Relaxed surfaces of NMn4Au2Cu2 (I4/mmm)

Miller indices refer to the conventional cell with roughly a = 3.9 Å, c = 15.6 Å. A slab's termination, or an adsorbate's site, needn't be the most stable one. Unless it was free, the lattice is the bulk crystal's, which may come from another functional.

A (001) slab (4 Au, 4 Cu, 8 Mn and 2 N atoms, net moment 0.3 μB), relaxed in r2SCAN with the first 9 atoms held:
18
Lattice="3.9687 0 0 0 3.9687 0 0 0 27.8186" pbc="T T F"
Mn 0 0 10.738
Au 1.984 1.984 10.783
N 0 0 12.845
Mn 0 1.984 12.778
Mn 1.984 0 12.912
Au 1.984 1.984 14.907
Mn 0 0 14.952
Cu 1.984 0 16.728
Cu 0 1.984 16.728
Mn 1.984 1.984 7.122
Au 0 0 7.251
Cu 1.984 0 8.969
Cu 0 1.984 8.955
Mn 1.984 1.984 18.499
Au 0 0 18.552
Mn 1.984 0 20.508
N 1.984 1.984 20.624
Mn 0 1.984 20.652

A (114) slab (20 Au, 20 Cu, 40 Mn and 10 N atoms, net moment 0.8 μB), relaxed in r2SCAN:
90
Lattice="5.6125 0 0 0 19.1653 0 0 0 25.6528" pbc="T T F"
N 0.027 0.084 7.379
Mn 5.61 6.142 8.2
Au 2.82 6.267 8.219
Mn 4.159 8.744 8.214
Mn 2.797 15.687 8.206
Au 0.024 15.777 8.236
Mn 1.39 18.323 8.167
Mn 4.225 18.412 8.219
Mn 5.609 1.724 8.253
Mn 1.477 8.836 8.275
Cu 1.442 3.947 8.395
Cu 4.169 3.938 8.412
Au 5.573 11.17 8.371
Mn 2.791 11.284 8.351
Cu 1.346 13.452 8.404
Cu 4.254 13.472 8.391
Au 2.791 1.683 8.474
N 0.014 7.902 9.328
N 2.816 17.472 9.294
Au 0.003 4.626 10.541
Mn 2.802 4.578 10.493
Mn 1.398 7.081 10.502
Au 2.807 14.193 10.53
Mn 5.603 14.153 10.487
Mn 4.205 16.661 10.475
Mn 1.415 16.759 10.545
Mn 2.806 0.023 10.611
Cu 1.34 2.295 10.615
Cu 4.251 2.302 10.599
Mn 4.235 7.174 10.577
Au 2.799 9.594 10.608
Mn 5.608 9.616 10.63
Cu 1.391 11.884 10.573
Cu 4.205 11.882 10.602
Au 5.605 19.162 10.64
N 0.001 15.871 11.647
N 2.811 6.303 11.667
Mn 2.811 12.52 12.746
Cu 1.441 0.682 12.826
Cu 4.174 0.682 12.826
Mn 5.61 2.949 12.774
Au 2.802 2.99 12.783
Mn 4.212 5.431 12.806
Cu 1.395 10.265 12.826
Cu 4.218 10.265 12.826
Au 0.008 12.568 12.784
Mn 1.411 15.012 12.782
Mn 4.212 15.099 12.847
Mn 1.411 5.518 12.87
Au 0.008 7.962 12.869
Mn 2.811 8.01 12.906
Au 2.802 17.54 12.869
Mn 5.61 17.581 12.879
N 0.001 4.659 14.006
N 2.811 14.226 13.985
Mn 2.806 1.342 15.042
Au 5.605 1.368 15.013
Au 2.799 10.936 15.045
Mn 5.608 10.914 15.023
Cu 1.34 18.235 15.038
Mn 1.415 3.771 15.108
Au 2.807 6.337 15.123
Cu 1.391 8.645 15.08
Cu 4.205 8.648 15.051
Mn 4.235 13.355 15.076
Au 0.003 15.904 15.112
Cu 4.251 18.228 15.054
Mn 4.205 3.868 15.177
Mn 5.603 6.377 15.166
Mn 1.398 13.449 15.151
Mn 2.802 15.952 15.16
N 0.014 12.628 16.325
N 2.816 3.058 16.358
Cu 1.346 7.078 17.249
Cu 4.169 16.592 17.241
Au 2.791 18.847 17.179
Cu 4.254 7.058 17.262
Mn 2.791 9.246 17.302
Au 5.573 9.36 17.282
Cu 1.442 16.583 17.257
Mn 4.225 2.118 17.434
Au 0.024 4.753 17.417
Mn 2.797 4.843 17.447
Mn 1.477 11.694 17.378
Mn 4.159 11.786 17.439
Au 2.82 14.263 17.434
Mn 5.609 18.805 17.4
Mn 1.39 2.207 17.486
Mn 5.61 14.388 17.453
N 0.027 1.281 18.274

A (100) slab (12 Au, 12 Cu, 24 Mn and 6 N atoms), relaxed in r2SCAN:
54
Lattice="3.9687 0 0 0 15.5341 0 0 0 24.2016" pbc="T T F"
Mn 1.984 7.786 7.012
N 0 15.519 7.062
Mn 1.984 15.478 7.149
Mn 0 2.1 7.184
Au 0 5.698 7.212
Au 0 9.806 7.22
Mn 0 13.458 7.172
Cu 1.984 3.927 7.363
Cu 1.984 11.6 7.351
Mn 0 0.057 9.083
Au 1.984 2.009 9.125
Mn 0 7.698 9.114
N 1.984 7.769 9.129
Cu 0 11.658 9.133
Au 1.984 13.507 9.118
Cu 0 3.877 9.15
Mn 1.984 5.704 9.164
Mn 1.984 9.834 9.163
N 0 0.002 11.092
Mn 0 2.105 11.109
Cu 1.984 3.881 11.09
Au 0 5.705 11.129
Mn 1.984 7.832 11.119
Au 0 9.838 11.123
Cu 1.984 11.658 11.088
Mn 0 13.437 11.098
Mn 1.984 15.481 11.092
Mn 0 0.065 13.082
Au 1.984 2.071 13.079
Cu 0 3.891 13.114
Mn 1.984 5.67 13.104
Mn 0 7.714 13.11
N 1.984 7.769 13.11
Mn 1.984 9.872 13.093
Cu 0 11.648 13.112
Au 1.984 13.472 13.073
Mn 0 2.066 15.038
Mn 0 13.47 15.038
N 0 0.001 15.073
Cu 1.984 3.891 15.069
Au 0 5.74 15.084
Mn 1.984 7.824 15.119
Au 0 9.776 15.076
Cu 1.984 11.644 15.051
Mn 1.984 15.464 15.088
Cu 0 11.694 16.839
Cu 0 3.833 16.85
Au 1.984 2.039 16.981
Mn 1.984 5.691 17.03
Mn 1.984 9.867 17.017
Au 1.984 13.465 16.99
Mn 0 7.711 17.053
N 1.984 7.752 17.14
Mn 0 0.019 17.19

A (101) slab (12 Au, 12 Cu, 24 Mn and 6 N atoms), relaxed in r2SCAN with the first 22 atoms held:
54
Lattice="3.9687 0 0 0 16.033 0 0 0 25.3757" pbc="T T F"
Cu 0 2.289 10.545
Cu 1.984 10.306 10.545
Mn 1.984 4.011 10.985
Mn 0 12.027 10.985
Mn 0 5.987 11.49
N 1.984 6.052 11.507
Mn 1.984 14.004 11.49
N 0 14.068 11.507
Mn 0 0.077 12.028
Mn 1.984 8.093 12.028
Cu 1.984 1.798 12.468
Cu 0 9.814 12.468
Au 0 3.563 12.919
Au 1.984 11.579 12.919
Mn 1.984 5.625 13.446
Mn 0 13.642 13.446
Au 0 7.559 13.94
Au 1.984 15.575 13.94
Cu 0 1.307 14.391
Cu 1.984 9.323 14.391
Mn 1.984 3.028 14.83
Mn 0 11.045 14.83
Mn 1.984 5.032 7.319
Mn 0 13.048 7.319
N 1.984 7.041 7.615
N 0 15.057 7.615
Mn 0 6.964 7.711
Mn 1.984 14.98 7.711
Mn 0 1.046 8.22
Mn 1.984 9.063 8.22
Cu 1.984 2.724 8.712
Cu 0 10.74 8.712
Au 0 4.457 9.015
Au 1.984 12.474 9.015
Mn 1.984 6.635 9.598
Mn 0 14.652 9.598
Au 1.984 0.497 10.095
Au 0 8.513 10.095
Mn 0 4.983 15.331
Mn 1.984 12.999 15.331
N 1.984 5.055 15.353
N 0 13.072 15.353
Mn 1.984 7.069 15.788
Mn 0 15.085 15.788
Cu 1.984 0.867 16.341
Cu 0 8.883 16.341
Au 0 2.629 16.781
Au 1.984 10.645 16.781
Mn 1.984 4.566 17.408
Mn 0 12.582 17.408
Au 0 6.54 17.665
Au 1.984 14.557 17.665
Cu 0 0.288 17.884
Cu 1.984 8.305 17.884
